Relaxed structures: P213 OsSi(100) on P3221 SiO2(10-11)

3 cells of OsSi(100) on 2 of SiO2(10-11), with [010] along [1-210]; the film is strained by +2.7% and −3.9% in the plane and +0.9% along its normal. The learned potential PET-MAD placed the film on the substrate, for up to three pairs of terminations. DFT then relaxed up to 6 Å on each side of the interface, with the rest of the substrate held and the rest of the film rigid, and the same atoms of each slab alone.

The interface (72 O, 60 Os and 96 Si atoms), relaxed in r2SCAN+rVV10:
228
Lattice="4.874 0 0 0 13.6808 0 0 0 56" pbc="T T F"
O 3.217 0.142 6.754
O 0.78 6.982 6.754
O 3.18 5.485 6.901
O 0.743 12.325 6.901
Si 2.142 6.693 7.364
Si 4.579 13.533 7.364
O 1.702 3.316 7.486
O 4.139 10.157 7.486
Si 2.88 4.304 7.944
Si 0.443 11.144 7.944
O 0.51 1.047 8.098
O 2.947 7.887 8.098
Si 0.67 2.579 8.492
O 4.133 3.442 8.508
Si 3.107 9.419 8.492
O 1.696 10.282 8.508
O 1.983 5.482 8.943
O 4.42 12.323 8.943
O 1.455 2.608 9.941
O 3.892 9.449 9.941
O 3.413 0.697 10.312
Si 1.172 5.924 10.333
O 0.976 7.538 10.312
Si 3.609 12.764 10.333
O 4.59 5.261 10.534
O 2.153 12.101 10.534
Si 2.519 1.904 10.951
Si 0.082 8.745 10.951
O 3.544 3.045 11.53
O 2.13 5.372 11.509
O 1.107 9.886 11.53
O 4.567 12.213 11.509
Si 3.569 4.657 11.657
Si 1.132 11.497 11.657
O 1.675 1.264 12.167
O 4.112 8.105 12.167
O 4.112 5.041 13.125
O 1.675 11.881 13.125
Si 1.132 1.648 13.635
Si 3.569 8.488 13.635
O 4.529 1.033 13.83
O 1.107 3.26 13.762
O 2.092 7.874 13.83
O 3.544 10.1 13.762
Si 0.173 4.455 14.307
Si 2.61 11.295 14.307
O 2.092 1.036 14.783
O 4.529 7.876 14.783
O 1.107 5.65 14.851
O 3.544 12.49 14.851
Si 3.569 0.421 14.978
Si 1.132 7.262 14.978
O 4.112 3.869 15.488
O 1.675 10.709 15.488
O 4.112 0.805 16.447
O 1.675 7.645 16.447
Si 3.569 4.253 16.956
Si 1.132 11.093 16.956
O 3.544 5.864 17.083
O 1.107 12.705 17.083
O 2.092 3.638 17.151
O 4.529 10.478 17.151
Si 0.173 0.219 17.628
Si 2.61 7.059 17.628
O 4.529 3.641 18.105
O 2.092 10.481 18.105
O 1.107 1.414 18.173
O 3.544 8.255 18.173
Si 1.132 3.026 18.3
Si 3.569 9.866 18.3
O 1.675 6.474 18.81
O 4.112 13.314 18.81
O 1.675 3.41 19.768
O 4.112 10.25 19.768
Si 1.053 6.836 20.245
Si 3.573 0.009 20.282
O 4.436 6.221 20.321
O 3.554 1.623 20.394
O 1.03 8.44 20.446
O 2.103 13.063 20.502
Si 2.62 2.818 20.932
Si 0.124 9.654 20.995
O 2.002 6.186 21.38
O 4.535 13.085 21.43
O 3.541 4.02 21.489
Si 3.512 5.64 21.52
O 1.088 10.84 21.516
Si 1.127 12.454 21.64
O 1.664 2.221 22.087
O 4.107 9.088 22.24
O 4.141 6.154 22.903
O 1.643 12.829 23.123
Si 1.124 2.698 23.524
O 1.08 4.306 23.587
Si 3.613 9.501 23.726
O 3.602 11.119 23.731
O 4.547 2.036 23.768
Si 0.11 5.496 24.112
O 2.173 8.889 24.1
Si 2.565 12.222 24.3
O 2.124 2.123 24.663
O 1.051 6.687 24.707
O 3.47 13.48 24.832
Si 3.589 1.465 24.939
O 4.592 8.992 24.953
O 3.912 4.886 25.147
Si 1.196 8.242 25.253
O 1.641 11.48 25.407
Si 1.938 10.873 26.947
Os 4.097 0.71 27.061
Si 1.542 1.573 27.119
Os 4.105 5.187 27.074
Si 1.505 6.008 27.12
Os 4.111 9.745 27.212
Os 1.632 8.385 27.645
Si 3.846 2.948 27.889
Si 3.906 7.434 27.881
Si 3.925 12.072 27.9
Os 1.602 3.837 28.094
Os 1.697 13.065 28.147
Os 0.581 10.752 29.298
Os 0.453 1.682 29.392
Si 3.123 5.245 29.376
Os 0.54 6.282 29.382
Si 3.099 9.767 29.38
Si 3.11 0.704 29.468
Si 0.76 8.471 30.185
Si 0.708 3.863 30.3
Os 2.941 7.455 30.349
Si 0.722 12.944 30.302
Os 2.967 11.928 30.432
Os 2.901 2.844 30.453
Os 4.142 0.542 31.712
Os 4.129 5.138 31.683
Os 4.183 9.664 31.66
Si 1.468 1.559 31.829
Si 1.497 6.142 31.807
Si 1.511 10.678 31.83
Si 3.92 2.958 32.639
Si 3.92 7.518 32.639
Si 3.92 12.078 32.639
Os 1.721 3.97 32.807
Os 1.721 8.53 32.807
Os 1.721 13.091 32.807
Os 0.472 1.69 34.057
Os 0.472 6.25 34.057
Os 0.472 10.81 34.057
Si 3.15 0.673 34.227
Si 3.15 5.233 34.227
Si 3.15 9.793 34.227
Si 0.71 3.839 35.035
Si 0.71 8.399 35.035
Si 0.71 12.959 35.035
Os 2.909 2.825 35.198
Os 2.909 7.385 35.198
Os 2.909 11.945 35.198
Os 4.16 0.55 36.453
Os 4.16 5.11 36.453
Os 4.16 9.67 36.453
Si 1.483 1.56 36.617
Si 1.483 6.12 36.617
Si 1.483 10.681 36.617
Si 3.92 2.958 37.427
Si 3.92 7.518 37.427
Si 3.92 12.078 37.427
Os 1.721 3.97 37.595
Os 1.721 8.53 37.595
Os 1.721 13.091 37.595
Os 0.472 1.69 38.845
Os 0.472 6.25 38.845
Os 0.472 10.81 38.845
Si 3.15 0.673 39.015
Si 3.15 5.233 39.015
Si 3.15 9.793 39.015
Si 0.71 3.839 39.822
Si 0.71 8.399 39.822
Si 0.71 12.959 39.822
Os 2.909 2.825 39.986
Os 2.909 7.385 39.986
Os 2.909 11.945 39.986
Os 4.16 0.55 41.241
Os 4.16 5.11 41.241
Os 4.16 9.67 41.241
Si 1.483 1.56 41.405
Si 1.483 6.12 41.405
Si 1.483 10.681 41.405
Si 3.92 2.958 42.215
Si 3.92 7.518 42.215
Si 3.92 12.078 42.215
Os 1.721 3.97 42.383
Os 1.721 8.53 42.383
Os 1.721 13.091 42.383
Os 0.472 1.69 43.633
Os 0.472 6.25 43.633
Os 0.472 10.81 43.633
Si 3.15 0.673 43.803
Si 3.15 5.233 43.803
Si 3.15 9.793 43.803
Si 0.71 3.839 44.61
Si 0.71 8.399 44.61
Si 0.71 12.959 44.61
Os 2.924 2.826 44.751
Os 2.924 7.386 44.751
Os 2.924 11.947 44.751
Os 4.125 0.555 46.02
Os 4.125 5.115 46.02
Os 4.125 9.676 46.02
Si 1.444 1.582 46.143
Si 1.444 6.142 46.143
Si 1.444 10.702 46.143
Si 3.946 2.94 47
Si 3.946 7.5 47
Si 3.946 12.06 47
Os 1.658 3.963 47.052
Os 1.658 8.523 47.052
Os 1.658 13.083 47.052
Os 0.564 1.591 48.399
Os 0.564 6.151 48.399
Os 0.564 10.711 48.399
Si 3.172 0.689 48.538
Si 3.172 5.25 48.538
Si 3.172 9.81 48.538
Os 3.012 2.979 49.249
Os 3.012 7.539 49.249
Os 3.012 12.099 49.249
Si 0.554 3.833 49.303
Si 0.554 8.394 49.303
Si 0.554 12.954 49.303

The strained slab of P213 OsSi(100) alone (60 Os and 60 Si atoms), relaxed in r2SCAN+rVV10:
120
Lattice="4.874 0 0 0 13.6808 0 0 0 35.84" pbc="T T F"
Si 1.406 1.509 6.783
Si 1.406 6.069 6.783
Si 1.406 10.63 6.783
Os 3.884 0.717 6.856
Os 3.884 5.278 6.856
Os 3.884 9.838 6.856
Si 3.943 2.995 7.515
Si 3.943 7.555 7.515
Si 3.943 12.115 7.515
Os 1.611 3.842 7.712
Os 1.611 8.402 7.712
Os 1.611 12.962 7.712
Si 3.052 0.684 9.1
Os 0.464 1.669 9.07
Si 3.052 5.244 9.1
Os 0.464 6.229 9.07
Si 3.052 9.805 9.1
Os 0.464 10.789 9.07
Si 0.677 3.855 9.96
Si 0.677 8.415 9.96
Si 0.677 12.975 9.96
Os 2.87 2.835 10.115
Os 2.87 7.395 10.115
Os 2.87 11.955 10.115
Os 4.087 0.542 11.385
Os 4.087 5.102 11.385
Os 4.087 9.662 11.385
Si 1.431 1.551 11.521
Si 1.431 6.111 11.521
Si 1.431 10.671 11.521
Si 3.862 2.944 12.337
Si 3.862 7.504 12.337
Si 3.862 12.064 12.337
Os 1.663 3.956 12.505
Os 1.663 8.516 12.505
Os 1.663 13.076 12.505
Os 0.413 1.676 13.755
Os 0.413 6.236 13.755
Os 0.413 10.796 13.755
Si 3.091 0.658 13.925
Si 3.091 5.219 13.925
Si 3.091 9.779 13.925
Si 0.651 3.825 14.732
Si 0.651 8.385 14.732
Si 0.651 12.945 14.732
Os 2.85 2.811 14.896
Os 2.85 7.371 14.896
Os 2.85 11.931 14.896
Os 4.101 0.536 16.151
Os 4.101 5.096 16.151
Os 4.101 9.656 16.151
Si 1.424 1.546 16.315
Si 1.424 6.106 16.315
Si 1.424 10.667 16.315
Si 3.862 2.944 17.125
Si 3.862 7.504 17.125
Si 3.862 12.064 17.125
Os 1.663 3.956 17.293
Os 1.663 8.516 17.293
Os 1.663 13.076 17.293
Os 0.413 1.676 18.543
Os 0.413 6.236 18.543
Os 0.413 10.796 18.543
Si 3.091 0.658 18.713
Si 3.091 5.219 18.713
Si 3.091 9.779 18.713
Si 0.651 3.825 19.52
Si 0.651 8.385 19.52
Si 0.651 12.945 19.52
Os 2.85 2.811 19.684
Os 2.85 7.371 19.684
Os 2.85 11.931 19.684
Os 4.101 0.536 20.939
Os 4.101 5.096 20.939
Os 4.101 9.656 20.939
Si 1.424 1.546 21.103
Si 1.424 6.106 21.103
Si 1.424 10.667 21.103
Si 3.862 2.944 21.913
Si 3.862 7.504 21.913
Si 3.862 12.064 21.913
Os 1.663 3.956 22.081
Os 1.663 8.516 22.081
Os 1.663 13.076 22.081
Os 0.413 1.676 23.33
Os 0.413 6.236 23.33
Os 0.413 10.796 23.33
Si 3.091 0.658 23.501
Si 3.091 5.219 23.501
Si 3.091 9.779 23.501
Si 0.651 3.825 24.308
Si 0.651 8.385 24.308
Si 0.651 12.945 24.308
Os 2.866 2.812 24.448
Os 2.866 7.372 24.448
Os 2.866 11.932 24.448
Os 4.066 0.541 25.718
Os 4.066 5.101 25.718
Os 4.066 9.662 25.718
Si 1.385 1.568 25.841
Si 1.385 6.128 25.841
Si 1.385 10.688 25.841
Si 3.887 2.926 26.698
Si 3.887 7.486 26.698
Si 3.887 12.046 26.698
Os 1.6 3.949 26.75
Os 1.6 8.509 26.75
Os 1.6 13.069 26.75
Os 0.505 1.577 28.097
Os 0.505 6.137 28.097
Os 0.505 10.697 28.097
Si 3.114 0.675 28.236
Si 3.114 5.236 28.236
Si 3.114 9.796 28.236
Os 2.954 2.965 28.947
Os 2.954 7.525 28.947
Os 2.954 12.085 28.947
Si 0.495 3.819 29
Si 0.495 8.379 29
Si 0.495 12.94 29

The interface (72 O, 60 Os and 96 Si atoms), relaxed in r2SCAN+rVV10:
228
Lattice="4.874 0 0 0 13.6808 0 0 0 57.6" pbc="T T F"
O 4.256 2.595 6.969
O 1.819 9.435 6.969
Si 3.633 3.105 8.262
Si 1.196 9.945 8.262
O 3.651 4.836 8.461
O 1.214 11.677 8.461
O 2.072 2.795 8.649
O 4.509 9.635 8.649
Si 3.029 5.871 9.424
Si 0.592 12.712 9.424
O 1.151 0.482 9.52
O 3.588 7.322 9.52
Si 1.095 2.146 9.711
O 4.458 2.668 9.657
Si 3.532 8.986 9.711
O 2.021 9.509 9.657
O 1.733 5.514 10.266
O 4.17 12.354 10.266
O 1.631 2.411 11.218
O 4.068 9.251 11.218
Si 1.123 5.906 11.74
Si 3.56 12.747 11.74
O 3.544 0.659 11.843
O 4.487 5.304 11.835
O 1.107 7.499 11.843
O 2.05 12.145 11.835
Si 2.595 1.862 12.37
Si 0.158 8.702 12.37
O 3.544 3.045 12.915
O 2.075 5.252 12.856
O 1.107 9.886 12.915
O 4.512 12.092 12.856
Si 3.569 4.657 13.041
Si 1.132 11.497 13.041
O 1.675 1.264 13.551
O 4.112 8.105 13.551
O 4.112 5.041 14.51
O 1.675 11.881 14.51
Si 1.132 1.648 15.02
Si 3.569 8.488 15.02
O 1.107 3.26 15.146
O 3.544 10.1 15.146
O 4.529 1.033 15.215
O 2.092 7.874 15.215
Si 0.173 4.455 15.691
Si 2.61 11.295 15.691
O 2.092 1.036 16.168
O 1.107 5.65 16.236
O 4.529 7.876 16.168
O 3.544 12.49 16.236
Si 3.569 0.421 16.363
Si 1.132 7.262 16.363
O 4.112 3.869 16.873
O 1.675 10.709 16.873
O 4.112 0.805 17.831
O 1.675 7.645 17.831
Si 3.569 4.253 18.341
Si 1.132 11.093 18.341
O 2.092 3.638 18.536
O 3.544 5.864 18.468
O 4.529 10.478 18.536
O 1.107 12.705 18.468
Si 0.173 0.219 19.013
Si 2.61 7.059 19.013
O 4.529 3.641 19.49
O 2.092 10.481 19.49
O 1.107 1.414 19.558
O 3.544 8.255 19.558
Si 1.132 3.026 19.684
Si 3.569 9.866 19.684
O 1.675 6.474 20.194
O 4.112 13.314 20.194
O 1.675 3.41 21.153
O 4.112 10.25 21.153
Si 3.653 0.007 21.725
Si 1.247 6.865 21.702
O 1.221 8.479 21.663
O 3.518 1.627 21.843
O 4.681 6.222 22.013
O 2.248 13.02 22.103
Si 0.25 9.624 22.241
Si 2.608 2.858 22.35
O 1.143 10.807 22.818
O 4.7 13.165 22.817
O 3.562 4.034 22.911
O 2.239 6.312 22.851
Si 3.677 5.637 23.133
Si 1.191 12.383 23.163
O 4.195 8.897 23.331
O 1.566 2.395 23.501
O 4.161 5.936 24.655
Si 3.558 9.32 24.737
O 1.451 12.498 24.741
O 2.073 8.673 24.753
Si 0.912 2.632 24.943
O 3.484 10.9 24.924
O 4.263 2.087 24.977
O 0.988 4.155 25.455
O 3.585 13.303 25.693
Si 2.595 11.969 25.847
Si 3.344 1.157 25.917
O 4.524 8.657 25.872
O 1.808 1.729 25.97
Si 0.154 5.47 25.979
Si 1.199 8.271 26.035
O 1.341 6.648 26.249
O 1.911 9.02 27.288
O 3.685 1.448 27.48
Os 2.199 11.142 28.084
Si 4.25 5.539 28.254
Os 1.892 6.365 28.542
Si 4.345 10.204 28.494
Os 1.913 1.949 28.573
Si 4.694 0.933 28.731
Si 1.772 8.757 29.03
Si 1.875 13.198 29.12
Si 1.806 4.185 29.3
Os 4.382 7.832 29.392
Os 4.468 12.356 29.486
Os 4.421 3.317 29.563
Os 3.26 0.898 30.739
Os 3.134 9.994 30.685
Os 3.255 5.523 30.778
Si 0.941 6.486 30.794
Si 0.99 11.019 30.82
Si 1.018 1.913 30.865
Si 3.438 7.872 31.648
Si 3.473 3.326 31.731
Si 3.451 12.391 31.661
Os 0.743 8.872 31.84
Os 0.798 4.34 31.871
Os 0.797 13.43 31.86
Os 2.02 2.044 33.096
Os 2.015 6.607 33.092
Os 2.009 11.143 33.104
Si 4.222 1.019 33.239
Si 4.229 5.607 33.249
Si 4.213 10.149 33.238
Si 1.778 4.194 34.062
Si 1.778 8.754 34.062
Si 1.778 13.314 34.062
Os 4.452 3.181 34.231
Os 4.452 7.742 34.231
Os 4.452 12.302 34.231
Os 3.203 0.901 35.48
Os 3.203 5.462 35.48
Os 3.203 10.022 35.48
Si 1.007 1.919 35.65
Si 1.007 6.479 35.65
Si 1.007 11.039 35.65
Si 3.441 3.313 36.458
Si 3.441 7.873 36.458
Si 3.441 12.433 36.458
Os 0.766 4.327 36.621
Os 0.766 8.887 36.621
Os 0.766 13.447 36.621
Os 2.017 2.042 37.876
Os 2.017 6.602 37.876
Os 2.017 11.162 37.876
Si 4.214 1.031 38.04
Si 4.214 5.591 38.04
Si 4.214 10.152 38.04
Si 1.778 4.194 38.85
Si 1.778 8.754 38.85
Si 1.778 13.314 38.85
Os 4.452 3.181 39.019
Os 4.452 7.742 39.019
Os 4.452 12.302 39.019
Os 3.203 0.901 40.268
Os 3.203 5.462 40.268
Os 3.203 10.022 40.268
Si 1.007 1.919 40.438
Si 1.007 6.479 40.438
Si 1.007 11.039 40.438
Si 3.441 3.313 41.245
Si 3.441 7.873 41.245
Si 3.441 12.433 41.245
Os 0.766 4.327 41.409
Os 0.766 8.887 41.409
Os 0.766 13.447 41.409
Os 2.017 2.042 42.664
Os 2.017 6.602 42.664
Os 2.017 11.162 42.664
Si 4.214 1.031 42.828
Si 4.214 5.591 42.828
Si 4.214 10.152 42.828
Si 1.778 4.194 43.638
Si 1.778 8.754 43.638
Si 1.778 13.314 43.638
Os 4.452 3.181 43.806
Os 4.452 7.742 43.806
Os 4.452 12.302 43.806
Os 3.203 0.901 45.056
Os 3.203 5.462 45.056
Os 3.203 10.022 45.056
Si 1.007 1.919 45.226
Si 1.007 6.479 45.226
Si 1.007 11.039 45.226
Si 3.441 3.313 46.033
Si 3.441 7.873 46.033
Si 3.441 12.433 46.033
Os 0.782 4.325 46.174
Os 0.782 8.886 46.174
Os 0.782 13.446 46.174
Os 1.982 2.036 47.444
Os 1.982 6.596 47.444
Os 1.982 11.157 47.444
Si 4.175 1.01 47.567
Si 4.175 5.57 47.567
Si 4.175 10.13 47.567
Si 1.803 4.212 48.423
Si 1.803 8.772 48.423
Si 1.803 13.332 48.423
Os 4.389 3.189 48.475
Os 4.389 7.749 48.475
Os 4.389 12.309 48.475
Os 3.295 1 49.822
Os 3.295 5.561 49.822
Os 3.295 10.121 49.822
Si 1.029 1.902 49.961
Si 1.029 6.462 49.961
Si 1.029 11.022 49.961
Si 3.285 3.318 50.726
Os 0.87 4.173 50.672
Si 3.285 7.878 50.726
Os 0.87 8.733 50.672
Si 3.285 12.439 50.726
Os 0.87 13.293 50.672
